Relaxed surfaces of BS (C2/m)

Miller indices refer to the conventional cell with roughly a = 17.7 Å, b = 3.1 Å, c = 7.4 Å, beta = 122.6°. A slab's termination, or an adsorbate's site, needn't be the most stable one. Unless it was free, the lattice is the bulk crystal's, which may come from another functional.

A (001) slab (12 B and 12 S atoms), relaxed in r2SCAN+rVV10:
24
Lattice="3.0447 0 0 1.5223 8.8139 0 0 0 23.4684" pbc="T T F"
S 3.045 4.022 6.791
S 1.522 1.292 7.234
S 1.522 6.761 7.231
B 1.522 3.183 7.652
B 3.045 5.675 7.784
B 3.045 0.824 8.347
B 1.522 7.988 8.796
B 1.522 3.14 9.354
B 3.045 5.627 9.484
S 3.045 2.055 9.911
S 3.045 7.517 9.908
S 1.522 4.791 10.345
S 1.522 8.764 13.123
S 1.522 2.686 13.557
S 3.045 6.038 13.561
B 3.045 7.928 13.984
B 3.045 1.601 14.114
B 1.522 5.566 14.672
B 1.522 3.917 15.121
B 3.045 7.88 15.685
B 3.045 1.558 15.816
S 3.045 3.449 16.235
S 1.522 6.794 16.238
S 1.522 0.719 16.677
